Relaxed point defects in TeMoO6 (P21/c)

Each is one defect in a periodic cell, named by the atoms that it adds and removes. Nearby atoms may have rearranged, and its site needn't be the most stable one. Unless it was free, the lattice is the bulk crystal's, which may come from another functional.

One interstitial Cu atom (CuMo8O48Te8), relaxed in r2SCAN with the lattice free:
65
Lattice="0.3348 -5.1144 -5.3419 -0.3336 -5.1021 5.3301 -13.4917 -0.0169 -16.0123" pbc="T T T"
O -12.795 -4.156 -19.712
Te -13.297 -7.635 -18.7
Te -13.316 -2.611 -18.7
O -13.011 -8.657 -17.066
O -12.994 -3.535 -17.04
Te -13.489 -10.215 -16.008
O -11.657 -5.706 -16.02
Te -13.482 -5.12 -16.048
Mo -9.899 -5.066 -15.657
O -10.337 -3.552 -14.935
O -13.208 -4.14 -14.377
O -9.604 -6.066 -14.279
O -11.832 -7.096 -13.353
O -11.808 -1.966 -13.353
Mo -10.077 -7.729 -12.992
Mo -10.051 -2.616 -12.986
O -10.508 -9.248 -12.274
O -6.934 -6.114 -12.317
O -10.5 -4.132 -12.274
O -9.774 -6.734 -11.615
O -9.762 -1.624 -11.604
O -11.994 -5.694 -10.697
O -4.772 -5.653 -10.665
Te -6.608 -5.116 -10.686
O -8.425 -4.578 -10.72
Mo -10.238 -5.059 -10.327
O -7.099 -6.677 -9.648
O -10.674 -3.546 -9.602
O -7.106 -1.57 -9.645
O -6.26 -4.119 -9.058
O -9.932 -6.057 -8.95
O -8.582 -8.206 -8.047
Te -6.761 -7.669 -8.02
O -4.936 -7.135 -8.003
O -8.601 -3.109 -8.044
Te -6.791 -2.566 -8.017
O -4.956 -2.022 -7.999
O -3.573 -4.169 -7.083
O -7.26 -6.106 -6.978
O -6.417 -8.665 -6.394
O -2.865 -6.686 -6.421
O -6.424 -3.552 -6.392
Mo -3.299 -5.171 -5.686
O -8.758 -4.57 -5.378
O -1.523 -4.548 -5.352
O -5.106 -5.638 -5.321
Te -6.939 -5.108 -5.35
O -3.756 -8.597 -4.424
O -3.753 -3.488 -4.434
O -3.032 -6.071 -3.752
O -6.591 -4.115 -3.723
O -3.022 -0.962 -3.728
Mo -3.505 -7.585 -3.042
Mo -3.469 -2.554 -3.015
O -1.687 -8.244 -2.715
O -1.692 -3.137 -2.687
O -3.923 -4.163 -1.763
O -0.372 -6.077 -1.658
O -3.201 -6.688 -1.103
Mo -3.643 -5.174 -0.377
O -1.874 -4.564 0.003
O -0.552 -6.644 1.05
O -0.525 -1.554 1.016
Cu -1.954 -5.08 2.481
O -0.719 -6.077 3.671
